Relaxed point defects in SbITe10Mg12 (P-42m)

Each is one defect in a periodic cell, named by the atoms that it adds and removes. Nearby atoms may have rearranged, and its site needn't be the most stable one. Unless it was free, the lattice is the bulk crystal's, which may come from another functional.

Te in place of one Mg atom (I4Mg47Sb4Te41, charge +4), relaxed in r2SCAN+rVV10:
96
Lattice="12.8846 0 0 0 12.8846 0 0 0 19.5004" pbc="T T T"
I 9.43 3.155 0.004
I 3.162 9.431 -0.001
I 3.186 3.195 0.281
Mg 7.674 1.447 1.604
Mg 1.449 7.679 1.599
Mg 7.767 7.763 1.641
Mg 11.32 11.323 1.58
Mg 11.199 4.747 1.763
Mg 4.748 11.206 1.757
Mg 1.311 1.308 1.88
Mg 4.93 4.931 1.924
Te 12.794 9.463 3.059
Te 9.463 12.796 3.062
Te 9.576 6.391 3.24
Te 6.391 9.576 3.233
Te 6.368 3.088 3.343
Te 12.781 3.165 3.341
Te 3.089 6.373 3.339
Te 3.167 12.778 3.344
Mg 11.072 1.505 4.828
Mg 1.504 11.069 4.829
Mg 8.021 4.759 4.919
Mg 4.762 8.024 4.916
Mg 11.204 7.997 4.873
Mg 7.999 11.199 4.87
Mg 4.757 1.502 5.007
Mg 1.508 4.753 5.001
Te 12.782 12.781 6.355
Te 3.19 3.187 6.542
Te 9.612 3.158 6.51
Te 6.393 6.395 6.476
Te 12.822 6.448 6.517
Te 3.159 9.609 6.511
Te 9.639 9.636 6.476
Te 6.456 12.817 6.52
Mg 1.514 1.511 7.998
Mg 11.212 4.821 8.091
Mg 8.018 8.015 8.088
Mg 4.825 11.208 8.091
Mg 11.252 11.245 8.107
Mg 8.021 1.568 8.156
Mg 4.815 4.808 8.15
Mg 1.576 8.007 8.153
Te 0.002 3.204 9.644
Te 3.206 12.881 9.641
Te 9.655 6.452 9.736
Te 6.457 9.652 9.736
Te 9.703 0.011 9.769
Te 6.448 3.219 9.788
Te 3.223 6.436 9.791
Te 0.015 9.686 9.763
Mg 4.885 1.477 11.255
Mg 11.213 1.776 11.282
Mg 1.486 4.871 11.265
Mg 11.28 8.059 11.329
Mg 1.775 11.2 11.271
Mg 8.068 11.275 11.326
Mg 8.113 4.821 11.363
Mg 4.822 8.109 11.362
Te 0.049 0.036 12.82
Te 3.2 3.18 12.901
Te 6.402 6.4 12.903
Te 6.49 0.031 12.986
Te 0.038 6.483 12.991
Te 9.777 9.773 12.959
Te 9.814 3.344 13.079
Te 3.343 9.811 13.075
Mg 8.066 8.084 14.345
Te 1.611 1.566 14.548
Mg 8.168 1.631 14.491
Mg 1.636 8.165 14.494
Mg 4.871 4.865 14.611
Mg 11.34 11.337 14.649
Mg 11.366 5.003 14.726
Mg 4.987 11.381 14.721
Te 6.622 3.331 16.106
Te 3.331 6.61 16.107
Te 9.639 6.647 16.111
Te 6.621 9.648 16.113
Te 9.845 0.208 16.211
Te 0.213 9.845 16.211
Te 12.827 4.081 17.092
Te 4.08 12.849 17.086
Mg 11.387 8.16 17.591
Mg 8.143 11.395 17.585
Mg 7.996 5.134 17.711
Mg 5.135 7.983 17.716
Mg 11.459 1.703 17.971
Mg 1.714 11.462 17.962
Mg 5.348 2.255 18.222
Mg 2.229 5.339 18.211
Sb 12.53 6.133 19.184
Sb 6.126 12.551 19.18
I 9.586 9.597 19.404
Sb 6.253 6.242 19.459
Sb 12.869 12.859 19.463

Te in place of one Mg atom (I4Mg47Sb4Te41, charge +3, atomic moments summing to 0.5 μB), relaxed in r2SCAN+rVV10:
96
Lattice="12.8846 0 0 0 12.8846 0 0 0 19.5004" pbc="T T T"
Sb 12.865 0.019 0.007
Sb 6.285 6.421 -0.002
I 9.419 3.163 0.078
I 3.281 3.177 0.189
Mg 1.539 7.706 1.563
Mg 11.363 11.344 1.64
Mg 7.729 1.314 1.715
Mg 7.836 7.872 1.68
Mg 1.413 1.366 1.839
Mg 11.2 4.733 1.778
Mg 4.853 11.274 1.762
Mg 5.031 4.912 1.853
Te 12.847 9.44 3.063
Te 9.594 12.79 3.226
Te 12.839 3.176 3.334
Te 3.155 6.341 3.295
Te 9.602 6.406 3.259
Te 6.411 9.606 3.308
Te 6.438 3.109 3.365
Te 3.196 12.796 3.355
Mg 1.538 11.081 4.816
Mg 11.186 1.521 4.887
Mg 8.049 4.773 4.937
Mg 4.782 8.003 4.91
Mg 11.243 7.993 4.872
Mg 8.033 11.211 4.927
Mg 4.79 1.539 4.986
Mg 1.558 4.77 4.976
Te 12.854 12.769 6.41
Te 3.208 3.193 6.545
Te 9.668 3.177 6.518
Te 6.416 6.402 6.496
Te 12.849 6.428 6.511
Te 3.179 9.604 6.503
Te 9.672 9.614 6.496
Te 6.455 12.84 6.537
Mg 1.558 1.523 8.037
Mg 8.056 1.584 8.13
Mg 4.837 4.808 8.145
Mg 11.247 4.823 8.117
Mg 1.59 8 8.126
Mg 8.04 8.015 8.104
Mg 4.813 11.227 8.092
Mg 11.267 11.237 8.108
Te 3.22 0.002 9.692
Te 9.703 0.003 9.747
Te 0.009 3.189 9.681
Te 9.673 6.445 9.747
Te 12.883 9.633 9.729
Te 6.451 9.657 9.717
Te 6.503 3.243 9.755
Te 3.217 6.417 9.764
Mg 4.91 1.553 11.24
Mg 1.691 11.2 11.243
Mg 11.204 1.743 11.299
Mg 1.5 4.869 11.28
Mg 4.821 8.081 11.316
Mg 11.277 8.05 11.35
Mg 8.058 11.283 11.309
Mg 8.128 4.828 11.386
Te 12.809 12.798 12.802
Te 6.502 0.059 12.949
Te 3.316 3.301 12.864
Te 6.415 6.431 12.898
Te 9.719 9.739 12.945
Te 0.015 6.454 13.006
Te 3.273 9.734 12.981
Te 9.804 3.325 13.094
Te 1.792 1.4 14.445
Mg 8.011 8.12 14.412
Mg 8.127 1.654 14.542
Mg 1.616 8.129 14.51
Mg 4.928 11.326 14.542
Mg 4.898 4.912 14.629
Mg 11.238 11.312 14.655
Mg 11.307 5.021 14.756
Te 3.345 6.644 16.14
Te 6.577 9.767 16.118
Te 9.816 0.215 16.237
Te 6.528 3.293 16.163
Te 9.526 6.585 16.153
Te 0.072 9.744 16.183
Te 3.528 12.87 16.482
Te 12.788 4.089 17.119
Mg 11.276 8.097 17.628
Mg 5.113 8.096 17.74
Mg 8.062 11.494 17.695
Mg 7.898 5.069 17.814
Mg 1.503 11.434 17.869
Mg 11.406 1.711 18.018
Mg 5.139 1.781 17.953
Mg 2.211 5.295 18.182
Sb 12.533 6.14 19.214
I 9.617 9.644 19.441
Sb 6.284 12.672 19.399
I 3.132 9.548 19.47

Mg in place of one I atom (I3Mg49Sb4Te40, charge +3), relaxed in r2SCAN+rVV10:
96
Lattice="12.8846 0 0 0 12.8846 0 0 0 19.5004" pbc="T T T"
Sb 0.143 6.125 0.016
I 9.81 9.68 0.006
Sb 6.478 12.862 0.03
Mg 11.453 11.517 1.647
Mg 1.577 7.844 1.701
Mg 7.92 8.013 1.693
Mg 4.974 11.351 1.696
Mg 7.928 1.449 1.769
Mg 11.16 5.097 1.793
Mg 5.264 5.182 1.983
Mg 1.227 1.074 2.349
Te 12.82 3.319 3.246
Te 0.057 9.68 3.151
Te 9.731 0.01 3.296
Te 6.459 9.686 3.329
Te 6.519 3.196 3.382
Te 3.268 6.46 3.36
Te 9.594 6.568 3.389
Te 3.342 12.767 3.45
Mg 11.346 8.144 4.915
Mg 8.106 11.274 4.94
Mg 4.887 1.621 5.03
Mg 11.248 1.635 4.98
Mg 8.092 4.828 5.029
Mg 1.648 4.86 4.96
Mg 4.886 8.082 5.001
Mg 1.662 11.132 4.992
Te 3.228 3.238 6.524
Te 0.022 6.474 6.495
Te 9.721 9.684 6.522
Te 0.049 12.878 6.454
Te 9.715 3.237 6.587
Te 6.477 6.448 6.572
Te 3.261 9.614 6.617
Te 6.515 12.876 6.552
Mg 1.628 1.609 8.122
Mg 11.331 11.284 8.133
Mg 8.097 1.601 8.185
Mg 4.847 4.835 8.165
Mg 11.344 4.857 8.162
Mg 1.627 8.014 8.197
Mg 8.128 8.061 8.151
Mg 4.892 11.274 8.165
Te 3.245 0.015 9.71
Te 6.464 3.218 9.748
Te 6.509 9.661 9.747
Te 9.728 12.874 9.75
Te 0.048 3.219 9.754
Te 3.243 6.42 9.788
Te 9.73 6.447 9.756
Te 0.021 9.656 9.76
Mg 4.849 1.599 11.328
Mg 11.344 1.578 11.339
Mg 8.092 4.837 11.311
Mg 4.895 8.045 11.327
Mg 1.627 11.315 11.303
Mg 8.127 11.255 11.345
Mg 1.629 4.828 11.381
Mg 11.334 8.026 11.381
Te 9.708 3.199 12.912
Te 6.512 6.444 12.948
Te 3.273 9.719 12.874
Te 6.477 12.87 12.92
Te 3.23 3.196 12.973
Te 9.715 9.627 12.978
Te 0.023 12.85 13.012
Te 0.062 6.438 13.073
Mg 1.66 1.573 14.542
Mg 8.08 1.61 14.466
Mg 4.884 4.814 14.467
Mg 11.218 4.813 14.518
Mg 1.688 8.206 14.502
Mg 4.895 11.241 14.5
Mg 8.093 8.05 14.564
Mg 11.347 11.166 14.576
Te 3.347 6.558 16.046
Te 6.515 3.244 16.117
Te 9.578 12.738 16.088
Te 3.275 12.857 16.141
Te 9.724 6.443 16.217
Te 6.45 9.634 16.18
Te 12.815 3.126 16.253
Te 0.058 9.632 16.346
Mg 1.12 5.482 17.041
Mg 5.258 1.266 17.525
Mg 11.127 1.325 17.689
Mg 7.914 4.997 17.733
Mg 4.961 7.974 17.814
Mg 7.906 11.317 17.807
Mg 1.569 11.478 17.791
Mg 11.426 7.834 17.882
Mg 0.135 3.235 19.394
Sb 0.134 0.325 19.461
I 9.665 3.228 19.48
Sb 6.478 6.473 19.477
I 3.173 9.668 19.498

Mg in place of one I atom (I3Mg49Sb4Te40, charge -1), relaxed in r2SCAN+rVV10:
96
Lattice="12.8846 0 0 0 12.8846 0 0 0 19.5004" pbc="T T T"
I 9.693 9.698 0.023
Sb 0.405 0.403 0.219
Sb 6.048 6.048 0.156
Mg 7.776 1.536 1.631
Mg 11.517 4.919 1.607
Mg 7.694 7.698 1.622
Mg 1.53 7.776 1.634
Mg 4.91 11.518 1.609
Mg 4.24 4.241 1.66
Mg 11.599 11.597 1.668
Mg 1.959 1.97 2.437
Te 9.623 0.023 3.171
Te 9.674 6.415 3.158
Te 0.021 9.624 3.174
Te 6.41 9.677 3.158
Te 6.403 3.221 3.343
Te 3.22 6.402 3.342
Te 12.694 3.304 3.556
Te 3.296 12.7 3.555
Mg 8.065 4.835 4.842
Mg 4.833 8.065 4.842
Mg 11.24 8.053 4.793
Mg 8.05 11.243 4.791
Mg 4.919 1.568 4.978
Mg 11.122 1.558 4.977
Mg 1.564 4.924 4.979
Mg 1.557 11.123 4.979
Te 9.658 9.662 6.447
Te 3.21 3.214 6.495
Te 6.458 6.459 6.477
Te 6.526 12.819 6.549
Te 12.846 12.847 6.513
Te 9.587 3.238 6.578
Te 12.816 6.53 6.553
Te 3.237 9.587 6.579
Mg 1.603 1.604 8.097
Mg 4.834 4.834 8.084
Mg 11.263 4.843 8.125
Mg 8.06 8.06 8.09
Mg 11.243 11.245 8.122
Mg 4.842 11.263 8.123
Mg 8.033 1.597 8.186
Mg 1.596 8.034 8.189
Te 3.234 0.015 9.725
Te 0.014 3.235 9.725
Te 9.67 6.473 9.734
Te 6.473 9.67 9.734
Te 6.408 3.227 9.758
Te 3.226 6.406 9.758
Te 12.863 9.672 9.765
Te 9.67 12.865 9.764
Mg 11.299 1.612 11.338
Mg 8.061 4.843 11.325
Mg 4.841 8.061 11.323
Mg 1.611 11.298 11.341
Mg 4.844 1.588 11.394
Mg 1.589 4.841 11.395
Mg 11.254 8.072 11.39
Mg 8.072 11.254 11.389
Te 9.683 3.233 12.92
Te 6.535 6.537 12.915
Te 3.229 9.677 12.921
Te 3.224 3.221 12.965
Te 12.859 6.478 13.008
Te 9.684 9.685 13.047
Te 12.847 12.849 12.961
Te 6.48 12.859 13.009
Mg 1.584 1.585 14.544
Mg 4.897 4.902 14.452
Mg 8.176 1.566 14.581
Mg 11.193 4.876 14.603
Mg 1.566 8.168 14.585
Mg 4.876 11.187 14.598
Mg 8.081 8.081 14.678
Mg 11.285 11.287 14.694
Te 6.586 3.33 15.988
Te 3.322 6.574 16
Te 12.854 3.239 16.069
Te 3.238 12.847 16.064
Te 9.736 0.039 16.349
Te 9.658 6.476 16.323
Te 0.038 9.736 16.345
Te 6.475 9.658 16.323
Mg 4.714 1.956 17.48
Mg 1.966 4.694 17.511
Mg 11.57 1.567 17.886
Mg 7.812 4.993 17.868
Mg 4.993 7.809 17.865
Mg 11.557 7.822 17.904
Mg 1.567 11.564 17.886
Mg 7.815 11.561 17.905
Sb 6.126 0.313 19.337
Mg 2.492 2.437 19.262
Sb 0.308 6.135 19.335
I 9.666 3.224 19.481
I 3.225 9.664 19.481

Mg in place of one I atom (I3Mg49Sb4Te40, charge -3), loosely relaxed in r2SCAN+rVV10:
96
Lattice="12.8846 0 0 0 12.8846 0 0 0 19.5004" pbc="T T T"
Sb 0.367 0.367 0.142
Sb 6.073 6.065 0.089
I 9.701 9.692 0.085
Mg 4.129 3.974 1.077
Mg 11.472 4.973 1.645
Mg 7.93 1.487 1.742
Mg 7.666 7.651 1.658
Mg 1.525 7.893 1.73
Mg 4.994 11.452 1.672
Mg 11.634 11.596 1.667
Mg 2.071 2.062 2.105
Te 6.405 3.248 3.216
Te 3.281 6.355 3.191
Te 9.629 6.411 3.25
Te 6.426 9.604 3.262
Te 0.012 9.688 3.297
Te 9.725 12.861 3.301
Te 12.72 3.245 3.44
Te 3.256 12.714 3.45
Mg 4.893 1.602 4.812
Mg 8.019 4.762 4.837
Mg 1.608 4.886 4.797
Mg 4.757 7.988 4.825
Mg 11.238 8.045 4.823
Mg 8.055 11.227 4.826
Mg 11.199 1.603 5.002
Mg 1.612 11.184 5.007
Te 3.211 3.213 6.43
Te 6.432 6.423 6.487
Te 12.864 6.468 6.496
Te 9.658 9.648 6.497
Te 6.479 12.854 6.501
Te 9.599 3.232 6.603
Te 3.242 9.579 6.598
Te 12.882 12.873 6.569
Mg 1.646 1.644 8.097
Mg 4.795 4.808 8.056
Mg 11.278 4.852 8.116
Mg 8.03 8.036 8.085
Mg 4.852 11.27 8.113
Mg 11.251 11.255 8.127
Mg 8.016 1.579 8.166
Mg 1.583 8.009 8.165
Te 3.249 0.024 9.727
Te 0.027 3.248 9.731
Te 6.373 3.206 9.732
Te 9.65 6.463 9.735
Te 6.459 9.655 9.743
Te 3.213 6.391 9.751
Te 12.87 9.667 9.759
Te 9.663 12.866 9.768
Mg 11.307 1.622 11.338
Mg 7.994 4.84 11.308
Mg 4.821 8.037 11.338
Mg 1.615 11.315 11.336
Mg 4.822 1.608 11.429
Mg 1.606 4.829 11.428
Mg 11.251 8.066 11.375
Mg 8.046 11.265 11.39
Te 9.624 3.221 12.861
Te 3.223 9.687 12.906
Te 0.046 0.052 12.967
Te 3.224 3.23 13.029
Te 6.427 6.443 12.961
Te 12.853 6.475 12.984
Te 9.676 9.689 13.012
Te 6.454 12.861 13.007
Mg 8.121 1.602 14.59
Mg 11.17 4.832 14.552
Mg 1.593 8.133 14.58
Mg 8.028 8.058 14.601
Mg 4.787 11.26 14.636
Mg 11.32 11.334 14.592
Mg 1.622 1.646 14.721
Mg 4.832 4.84 14.684
Te 6.546 3.216 16.137
Te 12.83 3.356 16.134
Te 3.195 6.546 16.133
Te 9.766 0.048 16.237
Te 3.341 0.072 16.244
Te 9.649 6.498 16.223
Te 6.46 9.66 16.232
Te 0.046 9.781 16.229
Mg 11.546 1.582 17.847
Mg 7.846 5.015 17.813
Mg 4.996 7.835 17.826
Mg 11.37 8.058 17.814
Mg 8.056 11.354 17.814
Mg 1.57 11.541 17.854
Mg 1.69 4.976 18.04
Mg 5.065 1.821 18.191
Mg 2.384 2.397 18.776
I 9.689 3.248 19.484
Sb 12.845 6.584 19.467
I 3.252 9.69 19.492
Sb 6.601 12.817 19.489

Mg in place of one I atom (I3Mg49Sb4Te40, charge -2, atomic moments summing to 0.2 μB), relaxed in r2SCAN+rVV10:
96
Lattice="12.8846 0 0 0 12.8846 0 0 0 19.5004" pbc="T T T"
Sb 6.037 6.028 0.109
I 9.711 9.711 0.066
Sb 0.383 0.382 0.17
Mg 4.148 4.113 1.42
Mg 11.479 4.953 1.637
Mg 4.96 11.48 1.642
Mg 11.607 11.594 1.648
Mg 7.874 1.506 1.704
Mg 7.623 7.618 1.678
Mg 1.523 7.854 1.696
Mg 2.023 2.016 2.229
Te 9.636 6.412 3.22
Te 6.415 9.631 3.22
Te 0.004 9.667 3.241
Te 9.685 12.875 3.247
Te 6.396 3.238 3.273
Te 3.253 6.377 3.265
Te 12.712 3.263 3.483
Te 3.266 12.708 3.488
Mg 4.792 8.022 4.847
Mg 11.234 8.05 4.812
Mg 8.054 11.229 4.813
Mg 4.896 1.582 4.885
Mg 8.031 4.79 4.852
Mg 1.585 4.894 4.88
Mg 11.173 1.577 4.99
Mg 1.58 11.16 4.989
Te 3.213 3.215 6.463
Te 6.442 6.439 6.493
Te 12.841 6.492 6.516
Te 9.656 9.652 6.477
Te 6.497 12.836 6.516
Te 12.868 12.861 6.548
Te 9.595 3.228 6.586
Te 3.232 9.584 6.586
Mg 1.628 1.626 8.099
Mg 4.812 4.816 8.078
Mg 11.27 4.845 8.116
Mg 8.045 8.045 8.094
Mg 11.248 11.25 8.129
Mg 4.845 11.267 8.114
Mg 8.024 1.581 8.171
Mg 1.581 8.021 8.173
Te 3.244 0.02 9.724
Te 0.022 3.244 9.726
Te 6.397 3.213 9.745
Te 9.662 6.464 9.734
Te 6.466 9.665 9.735
Te 3.215 6.401 9.751
Te 12.868 9.671 9.766
Te 9.67 12.868 9.769
Mg 11.309 1.621 11.341
Mg 8.028 4.841 11.319
Mg 4.834 8.046 11.326
Mg 1.616 11.312 11.339
Mg 4.837 1.596 11.41
Mg 1.596 4.839 11.412
Mg 11.252 8.069 11.382
Mg 8.064 11.257 11.386
Te 9.66 3.234 12.894
Te 6.479 6.488 12.941
Te 3.233 9.682 12.905
Te 0.018 0.02 12.968
Te 3.227 3.227 12.99
Te 12.855 6.48 12.997
Te 9.681 9.686 13.03
Te 6.475 12.859 13.002
Mg 1.624 1.622 14.647
Mg 8.157 1.58 14.578
Mg 4.86 4.868 14.568
Mg 11.177 4.869 14.585
Mg 8.057 8.068 14.644
Mg 1.578 8.163 14.575
Mg 4.857 11.202 14.606
Mg 11.309 11.315 14.635
Te 6.575 3.275 16.056
Te 12.837 3.303 16.098
Te 3.257 6.57 16.06
Te 3.313 12.874 16.131
Te 9.757 0.041 16.285
Te 9.659 6.502 16.287
Te 6.482 9.656 16.291
Te 0.044 9.767 16.283
Mg 4.917 1.826 17.806
Mg 1.765 4.898 17.763
Mg 7.838 5.006 17.841
Mg 4.994 7.825 17.847
Mg 11.553 1.574 17.859
Mg 11.444 7.991 17.89
Mg 7.978 11.438 17.89
Mg 1.579 11.557 17.859
Mg 2.411 2.428 18.956
Sb 6.401 0.108 19.42
Sb 0.103 6.398 19.414
I 9.682 3.241 19.486
I 3.243 9.681 19.489

Mg in place of one Te atom (I4Mg49Sb4Te39, charge +2), relaxed in r2SCAN+rVV10:
96
Lattice="12.8846 0 0 0 12.8846 0 0 0 19.5004" pbc="T T T"
Sb 6.883 6.459 0.106
I 3.133 9.505 0.11
I 9.744 9.829 0.105
Sb 6 12.865 0.106
Sb 0.289 0.522 0.305
Sb 12.584 5.927 0.308
Mg 3.091 0.775 0.792
Mg 9.785 5.664 0.804
Mg 7.718 1.392 1.767
Mg 5.164 5.052 1.771
Mg 1.297 7.706 1.762
Mg 11.588 11.626 1.766
Mg 0.002 3.236 1.962
Mg 8.031 8.17 1.954
Mg 4.844 11.165 1.962
Te -0.001 9.664 3.24
Te 9.717 0.148 3.262
Te 3.161 6.294 3.26
Te 6.442 3.221 3.38
Te 9.658 6.461 3.424
Te 3.216 12.88 3.421
Te 6.438 9.664 3.543
Mg 11.496 1.906 4.723
Mg 1.371 4.527 4.712
Mg 4.848 1.606 5.015
Mg 8.032 4.841 5.015
Mg 4.707 7.937 4.988
Mg 11.339 8.076 4.961
Mg 1.544 11.255 4.96
Mg 8.169 11.387 4.99
Te 12.832 0.096 6.437
Te 0.05 6.349 6.434
Te 3.133 3.214 6.476
Te 9.745 3.233 6.48
Te 3.184 9.663 6.535
Te 9.697 9.667 6.537
Te 6.483 0.018 6.587
Te 6.394 6.425 6.586
Mg 1.596 1.594 8.149
Mg 8.127 1.646 8.146
Mg 4.749 4.798 8.144
Mg 11.29 4.853 8.148
Mg 1.593 7.998 8.115
Mg 11.289 11.331 8.119
Mg 8.05 8.062 8.157
Mg 4.83 11.266 8.157
Te 6.437 3.221 9.725
Te -0.001 9.664 9.705
Te 9.677 0 9.777
Te -0.001 3.223 9.777
Te 3.202 6.445 9.777
Te 9.676 6.457 9.775
Te 6.438 9.663 9.778
Te 3.207 12.871 9.776
Mg 4.861 1.597 11.357
Mg 11.301 1.588 11.382
Mg 8.017 4.847 11.352
Mg 1.581 4.857 11.384
Mg 4.816 8.061 11.381
Mg 11.3 8.081 11.369
Mg 1.584 11.246 11.37
Mg 8.061 11.267 11.379
Te 3.213 3.217 12.957
Te 9.667 3.228 12.953
Te 0.052 6.529 13.045
Te 6.431 6.466 13.021
Te 3.2 9.664 13.028
Te 9.68 9.665 13.023
Te 12.832 12.801 13.043
Te 6.446 12.859 13.023
Mg 8.159 1.544 14.547
Mg 1.613 1.578 14.507
Mg 11.269 4.866 14.503
Mg 4.723 4.898 14.553
Mg 8.065 8.073 14.607
Mg 4.813 11.256 14.614
Mg 1.64 8.12 14.722
Mg 11.245 11.205 14.715
Te 6.445 3.222 16.015
Te 12.881 3.223 16.089
Te 9.723 6.458 16.226
Te 3.159 12.874 16.233
Te 6.441 9.664 16.265
Te 3.238 6.477 16.376
Te 9.644 12.847 16.365
Te 12.882 9.664 16.468
Mg 4.99 1.558 17.59
Mg 7.899 4.886 17.588
Mg 11.559 1.462 17.744
Mg 1.318 4.979 17.751
Mg 5.136 7.871 17.917
Mg 7.749 11.457 17.914
Mg 11.465 7.781 17.965
Mg 1.406 11.551 17.967
I 9.447 2.962 19.348
I 3.436 3.484 19.348

Mg in place of one Te atom (I4Mg49Sb4Te39, charge +4), relaxed in r2SCAN+rVV10:
96
Lattice="12.8846 0 0 0 12.8846 0 0 0 19.5004" pbc="T T T"
Sb 5.989 0.04 0.117
Sb 6.894 6.418 0.115
I 3.151 9.509 0.107
I 9.727 9.822 0.094
Sb 0.276 0.396 0.198
Sb 12.6 6.057 0.199
Mg 3.09 0.807 0.761
Mg 9.778 5.674 0.752
Mg 5.17 4.996 1.743
Mg 7.714 1.436 1.762
Mg 1.33 7.725 1.773
Mg 11.543 11.591 1.752
Mg 8.042 8.118 1.981
Mg 4.832 11.236 1.985
Te 9.604 0.008 3.246
Te 3.292 6.437 3.24
Te 12.883 9.666 3.215
Te 3.145 0.044 3.405
Te 6.443 3.224 3.395
Te 9.727 6.42 3.4
Te 6.439 9.676 3.495
Mg 11.322 8.116 4.939
Mg 1.561 11.217 4.939
Mg 4.865 1.574 4.991
Mg 8.018 4.88 4.985
Mg 4.807 8.043 5.043
Mg 8.082 11.295 5.049
Mg 10.867 1.263 5.33
Mg 2.036 5.193 5.338
Te 6.475 0.025 6.612
Te 3.254 3.155 6.617
Te 9.629 3.291 6.606
Te 6.405 6.421 6.609
Te 12.88 6.481 6.568
Te 3.175 9.672 6.564
Te 9.705 9.656 6.567
Te 0.005 12.846 6.574
Mg 1.576 1.607 8.235
Mg 11.307 4.834 8.229
Mg 8.061 8.048 8.186
Mg 1.591 8.099 8.249
Mg 11.289 11.23 8.25
Mg 4.815 11.281 8.186
Mg 8.033 1.654 8.266
Mg 4.853 4.791 8.271
Te 9.677 0.005 9.79
Te 0 3.223 9.825
Te 3.206 6.442 9.79
Te 9.681 6.442 9.793
Te 6.437 9.664 9.752
Te 3.194 12.88 9.799
Te 6.441 3.22 9.892
Te -0.001 9.665 9.877
Mg 4.808 1.577 11.423
Mg 11.293 1.577 11.41
Mg 1.593 4.867 11.41
Mg 8.071 4.863 11.423
Mg 11.298 7.998 11.436
Mg 4.831 8.073 11.362
Mg 1.585 11.319 11.449
Mg 8.045 11.26 11.355
Te 3.175 3.219 13.008
Te 9.71 3.227 13.003
Te 6.44 6.487 13.002
Te 9.642 9.622 12.972
Te 3.235 9.699 12.994
Te 6.438 12.84 13.003
Te 0.066 6.475 13.123
Te 12.814 12.854 13.131
Mg 8.113 1.556 14.492
Mg 4.768 4.892 14.501
Mg 1.628 1.593 14.584
Mg 11.257 4.853 14.581
Mg 8.031 8.093 14.597
Mg 1.663 8.18 14.646
Mg 11.2 11.139 14.627
Mg 4.839 11.248 14.607
Te 6.448 3.226 16
Te 9.692 6.48 16.211
Te 9.506 12.72 16.245
Te 3.195 12.869 16.23
Te 12.872 3.218 16.305
Te 3.358 6.597 16.26
Te 6.434 9.666 16.282
Te 0.002 9.685 16.403
Mg 11.642 0.939 17.424
Mg 4.99 1.591 17.581
Mg 7.887 4.897 17.556
Mg 1.375 5.335 17.563
Mg 5.183 7.892 17.95
Mg 11.397 7.877 17.873
Mg 1.524 11.444 17.904
Mg 7.688 11.434 17.957
I 9.555 2.925 19.312
Mg 12.674 3.217 19.313
I 3.354 3.53 19.309

Mg in place of one Te atom (I4Mg49Sb4Te39, charge -2), relaxed in r2SCAN+rVV10:
96
Lattice="12.8846 0 0 0 12.8846 0 0 0 19.5004" pbc="T T T"
Sb 12.802 6.549 0.003
Sb 0.273 0.491 0.28
Mg 8.078 7.991 1.591
Mg 7.846 1.535 1.664
Mg 4.936 5.098 1.678
Mg 1.427 8.067 1.666
Mg 5.129 11.262 1.689
Mg 2.26 1.737 2.122
Mg 11.702 5.112 2.099
Mg 12.471 2.416 2.52
Mg 11.924 12.303 2.498
Te 3.098 6.473 3.234
Te 6.34 3.259 3.283
Te 9.628 6.531 3.349
Te 6.435 9.445 3.312
Te 12.838 9.777 3.35
Te 9.293 12.761 3.345
Te 3.48 12.536 3.47
Mg 1.586 4.107 3.93
Mg 11.241 1.355 4.848
Mg 8.069 4.792 4.868
Mg 4.742 7.929 4.918
Mg 4.823 1.572 4.962
Mg 11.295 8.059 4.972
Mg 7.879 11.118 4.982
Mg 1.608 11.214 5.052
Te 0.074 6.226 6.247
Te 3.097 3.214 6.393
Te 9.684 3.142 6.46
Te 6.413 6.356 6.533
Te 3.221 9.552 6.617
Te 9.628 9.628 6.593
Te 6.415 12.846 6.622
Te 12.858 12.783 6.695
Mg 11.308 4.837 7.971
Mg 1.508 7.837 7.998
Mg 1.61 1.632 8.114
Mg 8.076 1.603 8.119
Mg 4.729 4.734 8.054
Mg 8.01 7.984 8.137
Mg 4.787 11.236 8.184
Mg 11.24 11.192 8.238
Te 6.411 3.203 9.72
Te 12.862 3.255 9.724
Te 3.19 6.39 9.723
Te 9.682 6.387 9.706
Te 0.009 9.519 9.731
Te 3.195 0.004 9.776
Te 6.436 9.63 9.78
Te 9.641 12.877 9.791
Mg 11.275 1.637 11.331
Mg 8.033 4.816 11.318
Mg 4.771 8.025 11.333
Mg 1.561 11.233 11.308
Mg 4.83 1.606 11.367
Mg 1.569 4.845 11.365
Mg 11.241 8.006 11.365
Mg 8.032 11.261 11.384
Te 12.871 0.003 12.936
Te 6.426 6.446 12.938
Te 6.45 0.013 13
Te 3.196 3.228 12.962
Te 9.668 3.241 12.958
Te 0.002 6.48 13.021
Te 3.191 9.67 12.959
Te 9.679 9.674 12.99
Mg 1.561 1.641 14.574
Mg 8.109 1.61 14.604
Mg 4.791 4.867 14.566
Mg 11.257 4.86 14.601
Mg 8.023 8.064 14.571
Mg 4.791 11.292 14.578
Mg 11.275 11.324 14.613
Mg 1.561 8.155 14.654
Te 6.457 3.256 16.109
Te 3.169 0.028 16.169
Te 12.874 3.267 16.203
Te 3.194 6.499 16.178
Te 9.653 6.492 16.182
Te 6.437 9.712 16.169
Te 9.734 0.062 16.272
Te 0.011 9.82 16.305
Mg 4.957 1.526 17.708
Mg 1.44 5.046 17.846
Mg 7.919 4.962 17.782
Mg 4.951 7.971 17.787
Mg 11.309 8.059 17.842
Mg 7.962 11.408 17.831
Mg 11.441 1.593 17.956
Mg 1.419 11.654 17.971
I 3.407 3.398 19.267
Sb 6.383 0.023 19.442
I 9.561 3.265 19.448
Sb 6.487 6.521 19.464
I 3.196 9.752 19.452
I 9.71 9.811 19.485
